Relaxed structures from a DFT study of cyclo[CH(CH3)CH2CH2CH2CH2] adsorbed on Rh(211)

They can include metastable forms and reference structures, such as a clean host or a free molecule. Learned potentials proposed many of the starting structures, and made any amorphous part.

A slab (C6H12Rh72), relaxed in rev-vdW-DF2 with the first 36 atoms held:
90
Lattice="10.4379 0 0 -2.0876 10.227 0 0 0 25" pbc="T T F"
Rh 9.394 0.852 6
Rh 7.307 2.557 6
Rh 5.219 4.261 6
Rh 3.131 5.966 6
Rh 1.044 7.67 6
Rh -1.044 9.375 6
Rh 3.479 0 6.778
Rh 1.392 1.704 6.778
Rh -0.696 3.409 6.778
Rh 7.654 5.114 6.778
Rh 5.567 6.818 6.778
Rh 3.479 8.523 6.778
Rh 5.915 0.852 7.556
Rh 3.827 2.557 7.556
Rh 1.74 4.261 7.556
Rh -0.348 5.966 7.556
Rh 8.002 7.67 7.556
Rh 5.915 9.375 7.556
Rh 0 0 8.334
Rh 8.35 1.704 8.334
Rh 6.263 3.409 8.334
Rh 4.175 5.114 8.334
Rh 2.088 6.818 8.334
Rh 0 8.523 8.334
Rh 2.436 0.852 9.112
Rh 0.348 2.557 9.112
Rh 8.698 4.261 9.112
Rh 6.611 5.966 9.112
Rh 4.523 7.67 9.112
Rh 2.436 9.375 9.112
Rh 6.959 0 9.89
Rh 4.871 1.704 9.89
Rh 2.783 3.409 9.89
Rh 0.696 5.114 9.89
Rh -1.392 6.818 9.89
Rh 6.959 8.523 9.89
Rh 9.381 0.84 10.653
Rh 7.294 2.543 10.657
Rh 5.207 4.247 10.658
Rh 3.121 5.951 10.656
Rh 1.034 7.656 10.654
Rh -1.055 9.361 10.652
Rh 1.373 1.68 11.395
Rh 9.721 3.386 11.393
Rh 7.634 5.089 11.396
Rh 5.548 6.792 11.395
Rh 3.46 8.498 11.394
Rh 1.371 10.204 11.398
Rh 5.91 0.851 12.179
Rh 3.826 2.552 12.182
Rh 1.738 4.258 12.176
Rh -0.351 5.964 12.178
Rh 8 7.666 12.178
Rh 5.912 9.372 12.177
Rh 8.347 1.705 13.042
Rh 6.261 3.409 13.042
Rh 4.176 5.111 13.043
Rh 2.088 6.813 13.041
Rh -0.003 8.515 13.02
Rh 8.342 10.226 13.021
Rh 2.417 0.841 13.704
Rh 0.335 2.55 13.691
Rh 8.691 4.252 13.695
Rh 6.605 5.958 13.696
Rh 4.519 7.658 13.693
Rh 2.432 9.357 13.697
Rh 4.84 1.659 14.426
Rh 2.742 3.374 14.415
Rh 0.661 5.069 14.414
Rh 9.02 6.779 14.421
Rh 6.928 8.486 14.421
Rh 4.844 10.18 14.412
H 1.739 0.229 15.645
H 2.016 8.905 15.98
H -0.215 8.108 16.279
H 7.863 9.646 16.388
H 4.394 0.91 16.471
C 1.573 0.014 16.745
H 10.147 1.145 16.763
C 0.086 0.141 17.011
C 0.103 8.871 17.023
C 1.619 9.119 17
H 2.387 2.014 17.191
C 3.894 0.394 17.334
C 2.48 0.968 17.528
H 2.174 8.455 17.679
H -0.229 8.515 18.015
H 8.205 10.153 18.067
H 4.551 0.569 18.198
H 2.196 0.938 18.596

A slab (C6H12Rh72), relaxed in rev-vdW-DF2 with the first 36 atoms held:
90
Lattice="10.4379 0 0 -2.0876 10.227 0 0 0 25" pbc="T T F"
Rh 9.394 0.852 6
Rh 7.307 2.557 6
Rh 5.219 4.261 6
Rh 3.131 5.966 6
Rh 1.044 7.67 6
Rh -1.044 9.375 6
Rh 3.479 0 6.778
Rh 1.392 1.704 6.778
Rh -0.696 3.409 6.778
Rh 7.654 5.114 6.778
Rh 5.567 6.818 6.778
Rh 3.479 8.523 6.778
Rh 5.915 0.852 7.556
Rh 3.827 2.557 7.556
Rh 1.74 4.261 7.556
Rh -0.348 5.966 7.556
Rh 8.002 7.67 7.556
Rh 5.915 9.375 7.556
Rh 0 0 8.334
Rh 8.35 1.704 8.334
Rh 6.263 3.409 8.334
Rh 4.175 5.114 8.334
Rh 2.088 6.818 8.334
Rh 0 8.523 8.334
Rh 2.436 0.852 9.112
Rh 0.348 2.557 9.112
Rh 8.698 4.261 9.112
Rh 6.611 5.966 9.112
Rh 4.523 7.67 9.112
Rh 2.436 9.375 9.112
Rh 6.959 0 9.89
Rh 4.871 1.704 9.89
Rh 2.783 3.409 9.89
Rh 0.696 5.114 9.89
Rh -1.392 6.818 9.89
Rh 6.959 8.523 9.89
Rh 9.383 0.837 10.656
Rh 7.296 2.542 10.655
Rh 5.207 4.248 10.655
Rh 3.119 5.952 10.655
Rh 1.032 7.657 10.657
Rh -1.055 9.361 10.657
Rh 1.373 1.68 11.395
Rh 9.723 3.385 11.394
Rh 7.636 5.092 11.393
Rh 5.547 6.795 11.395
Rh 3.458 8.498 11.395
Rh 1.371 10.202 11.396
Rh 5.91 0.848 12.181
Rh 3.828 2.55 12.184
Rh 1.74 4.256 12.179
Rh -0.348 5.964 12.176
Rh 8 7.669 12.177
Rh 5.906 9.376 12.182
Rh 8.35 1.708 13.037
Rh 6.265 3.41 13.028
Rh 4.175 5.114 13.033
Rh 2.086 6.816 13.044
Rh -0.002 8.52 13.042
Rh 8.347 10.226 13.045
Rh 2.42 0.841 13.693
Rh 0.337 2.547 13.694
Rh 8.691 4.253 13.694
Rh 6.601 5.956 13.696
Rh 4.515 7.657 13.694
Rh 2.429 9.36 13.693
Rh 4.838 1.666 14.413
Rh 2.745 3.38 14.417
Rh 0.657 5.071 14.415
Rh 9.01 6.773 14.415
Rh 6.926 8.473 14.412
Rh 4.854 10.184 14.424
H 7.053 3.202 15.912
H 5.701 5.158 16.133
H 7.156 0.779 16.431
H 4.848 1.71 16.431
H 3.757 3.836 16.448
C 6.915 3.524 16.965
C 5.771 4.547 17.052
C 4.483 3.713 17.289
H 7.883 3.92 17.308
C 4.943 2.253 17.424
C 7.204 1.029 17.526
H 8.271 1.129 17.772
C 6.432 2.315 17.778
H 5.932 5.248 17.885
H 6.79 0.172 18.076
H 4.335 1.649 18.114
H 3.947 4.044 18.192
H 6.506 2.564 18.856

A slab (C6H12Rh72), relaxed in rev-vdW-DF2 with the first 36 atoms held:
90
Lattice="10.4379 0 0 -2.0876 10.227 0 0 0 25" pbc="T T F"
Rh 9.394 0.852 6
Rh 7.307 2.557 6
Rh 5.219 4.261 6
Rh 3.131 5.966 6
Rh 1.044 7.67 6
Rh -1.044 9.375 6
Rh 3.479 0 6.778
Rh 1.392 1.704 6.778
Rh -0.696 3.409 6.778
Rh 7.654 5.114 6.778
Rh 5.567 6.818 6.778
Rh 3.479 8.523 6.778
Rh 5.915 0.852 7.556
Rh 3.827 2.557 7.556
Rh 1.74 4.261 7.556
Rh -0.348 5.966 7.556
Rh 8.002 7.67 7.556
Rh 5.915 9.375 7.556
Rh 0 0 8.334
Rh 8.35 1.704 8.334
Rh 6.263 3.409 8.334
Rh 4.175 5.114 8.334
Rh 2.088 6.818 8.334
Rh 0 8.523 8.334
Rh 2.436 0.852 9.112
Rh 0.348 2.557 9.112
Rh 8.698 4.261 9.112
Rh 6.611 5.966 9.112
Rh 4.523 7.67 9.112
Rh 2.436 9.375 9.112
Rh 6.959 0 9.89
Rh 4.871 1.704 9.89
Rh 2.783 3.409 9.89
Rh 0.696 5.114 9.89
Rh -1.392 6.818 9.89
Rh 6.959 8.523 9.89
Rh 9.382 0.839 10.657
Rh 7.295 2.543 10.657
Rh 5.209 4.247 10.655
Rh 3.122 5.951 10.654
Rh 1.031 7.657 10.653
Rh -1.056 9.362 10.654
Rh 1.371 1.681 11.393
Rh 9.721 3.384 11.395
Rh 7.636 5.089 11.396
Rh 5.548 6.794 11.395
Rh 3.458 8.499 11.399
Rh 1.373 10.202 11.396
Rh 5.912 0.849 12.178
Rh 3.825 2.555 12.174
Rh 1.736 4.259 12.177
Rh -0.349 5.96 12.181
Rh 8.001 7.667 12.178
Rh 5.911 9.372 12.177
Rh 8.348 1.703 13.043
Rh 6.262 3.408 13.041
Rh 4.174 5.111 13.041
Rh 2.085 6.814 13.016
Rh -0.007 8.522 13.031
Rh 8.346 10.226 13.042
Rh 2.422 0.846 13.688
Rh 0.34 2.547 13.693
Rh 8.691 4.252 13.695
Rh 6.602 5.956 13.695
Rh 4.516 7.656 13.699
Rh 2.424 9.364 13.708
Rh 4.836 1.671 14.414
Rh 2.75 3.361 14.409
Rh 0.67 5.077 14.424
Rh 9.01 6.78 14.418
Rh 6.925 8.479 14.416
Rh 4.842 10.185 14.416
H 1.875 8.911 15.716
H 3.627 6.891 16.003
H 1.569 5.868 16.158
H -0.002 7.637 16.494
H 2.366 0.248 16.829
C 1.771 8.891 16.845
H 4.04 0.826 17.002
C 3.236 6.986 17.038
H 3.964 9.072 16.982
C 1.783 6.458 17.095
C 0.869 7.699 17.178
C 3.341 0.019 17.288
C 3.134 8.473 17.401
H 3.924 6.422 17.684
H 1.614 5.758 17.924
H 0.465 7.82 18.198
H 3.221 0.05 18.384
H 3.139 8.616 18.497

A slab (C6H12Rh72), relaxed in rev-vdW-DF2 with the first 36 atoms held:
90
Lattice="10.4379 0 0 -2.0876 10.227 0 0 0 25" pbc="T T F"
Rh 9.394 0.852 6
Rh 7.307 2.557 6
Rh 5.219 4.261 6
Rh 3.131 5.966 6
Rh 1.044 7.67 6
Rh -1.044 9.375 6
Rh 3.479 0 6.778
Rh 1.392 1.704 6.778
Rh -0.696 3.409 6.778
Rh 7.654 5.114 6.778
Rh 5.567 6.818 6.778
Rh 3.479 8.523 6.778
Rh 5.915 0.852 7.556
Rh 3.827 2.557 7.556
Rh 1.74 4.261 7.556
Rh -0.348 5.966 7.556
Rh 8.002 7.67 7.556
Rh 5.915 9.375 7.556
Rh 0 0 8.334
Rh 8.35 1.704 8.334
Rh 6.263 3.409 8.334
Rh 4.175 5.114 8.334
Rh 2.088 6.818 8.334
Rh 0 8.523 8.334
Rh 2.436 0.852 9.112
Rh 0.348 2.557 9.112
Rh 8.698 4.261 9.112
Rh 6.611 5.966 9.112
Rh 4.523 7.67 9.112
Rh 2.436 9.375 9.112
Rh 6.959 0 9.89
Rh 4.871 1.704 9.89
Rh 2.783 3.409 9.89
Rh 0.696 5.114 9.89
Rh -1.392 6.818 9.89
Rh 6.959 8.523 9.89
Rh 9.384 0.837 10.653
Rh 7.293 2.545 10.652
Rh 5.207 4.249 10.656
Rh 3.12 5.952 10.657
Rh 1.033 7.656 10.657
Rh -1.053 9.359 10.656
Rh 1.372 1.682 11.396
Rh 9.723 3.384 11.396
Rh 7.634 5.091 11.395
Rh 5.546 6.794 11.397
Rh 3.46 8.497 11.396
Rh 1.374 10.203 11.396
Rh 5.916 0.847 12.179
Rh 3.826 2.555 12.176
Rh 1.738 4.26 12.177
Rh -0.35 5.965 12.176
Rh 7.995 7.67 12.181
Rh 5.914 9.369 12.182
Rh 8.348 1.706 13.014
Rh 6.261 3.408 13.043
Rh 4.173 5.112 13.043
Rh 2.086 6.817 13.044
Rh -0.001 8.522 13.044
Rh -2.086 10.226 13.031
Rh 2.426 0.842 13.695
Rh 0.339 2.548 13.705
Rh 8.69 4.252 13.694
Rh 6.602 5.952 13.694
Rh 4.514 7.663 13.697
Rh 2.43 9.366 13.694
Rh 4.83 1.663 14.413
Rh 2.751 3.365 14.415
Rh 0.66 5.073 14.413
Rh 9.014 6.767 14.412
Rh 6.939 8.481 14.423
Rh 4.836 10.205 14.423
H 8.037 0.862 15.932
H -0.309 1.904 15.882
H -1.269 10.084 16.346
H 7.128 8.827 16.469
H 7.608 3.206 16.627
C 9.865 1.493 16.884
C 8.359 1.198 16.973
C 0.159 0.161 17.176
H 6.422 2.112 17.374
C 7.49 2.384 17.352
C 7.394 9.357 17.433
H -0.301 2.277 17.611
H 5.228 9.656 17.793
C 6.189 10.188 17.872
H 0.795 0.256 18.07
H 7.676 8.554 18.128
H 7.769 2.764 18.348
H 8.405 0.27 18.927

A slab (C6H12Rh72), relaxed in rev-vdW-DF2 with the first 36 atoms held:
90
Lattice="10.4379 0 0 -2.0876 10.227 0 0 0 25" pbc="T T F"
Rh 9.394 0.852 6
Rh 7.307 2.557 6
Rh 5.219 4.261 6
Rh 3.131 5.966 6
Rh 1.044 7.67 6
Rh -1.044 9.375 6
Rh 3.479 0 6.778
Rh 1.392 1.704 6.778
Rh -0.696 3.409 6.778
Rh 7.654 5.114 6.778
Rh 5.567 6.818 6.778
Rh 3.479 8.523 6.778
Rh 5.915 0.852 7.556
Rh 3.827 2.557 7.556
Rh 1.74 4.261 7.556
Rh -0.348 5.966 7.556
Rh 8.002 7.67 7.556
Rh 5.915 9.375 7.556
Rh 0 0 8.334
Rh 8.35 1.704 8.334
Rh 6.263 3.409 8.334
Rh 4.175 5.114 8.334
Rh 2.088 6.818 8.334
Rh 0 8.523 8.334
Rh 2.436 0.852 9.112
Rh 0.348 2.557 9.112
Rh 8.698 4.261 9.112
Rh 6.611 5.966 9.112
Rh 4.523 7.67 9.112
Rh 2.436 9.375 9.112
Rh 6.959 0 9.89
Rh 4.871 1.704 9.89
Rh 2.783 3.409 9.89
Rh 0.696 5.114 9.89
Rh -1.392 6.818 9.89
Rh 6.959 8.523 9.89
Rh 9.382 0.838 10.657
Rh 7.295 2.543 10.657
Rh 5.207 4.247 10.657
Rh 3.121 5.951 10.655
Rh 1.033 7.657 10.656
Rh -1.056 9.362 10.655
Rh 1.371 1.681 11.392
Rh 9.722 3.386 11.394
Rh 7.636 5.09 11.394
Rh 5.548 6.793 11.392
Rh 3.458 8.5 11.397
Rh 1.374 10.202 11.397
Rh 5.914 0.851 12.185
Rh 3.828 2.551 12.18
Rh 1.737 4.258 12.177
Rh -0.35 5.963 12.176
Rh 7.999 7.667 12.177
Rh 5.909 9.375 12.18
Rh 10.433 -0.001 13.044
Rh 8.35 1.707 13.038
Rh 6.265 3.409 13.038
Rh 4.176 5.109 13.044
Rh 2.087 6.81 13.031
Rh -0.008 8.52 13.032
Rh 2.419 0.844 13.69
Rh 0.338 2.546 13.693
Rh 8.692 4.253 13.695
Rh 6.603 5.954 13.693
Rh 4.519 7.652 13.69
Rh 2.421 9.357 13.703
Rh 4.826 1.673 14.418
Rh 2.74 3.367 14.413
Rh 0.668 5.067 14.415
Rh 9.007 6.781 14.415
Rh 6.926 8.472 14.413
Rh 4.849 10.177 14.419
H 1.952 8.773 15.726
H 4.738 1.262 16.482
H 4.457 10.029 16.484
H 1.294 6.542 16.604
H -0.095 7.665 16.604
C 1.837 8.635 16.843
H 2.626 0.191 16.856
H 3.854 7.74 16.864
C 0.894 7.468 17.061
C 4.724 0.629 17.414
C 3.244 8.466 17.425
C 3.84 9.884 17.416
C 1.376 9.976 17.421
H 0.739 7.277 18.136
H 4.752 1.354 18.239
H 4.542 10.065 18.242
H 3.158 8.097 18.463
H 1.029 9.816 18.458
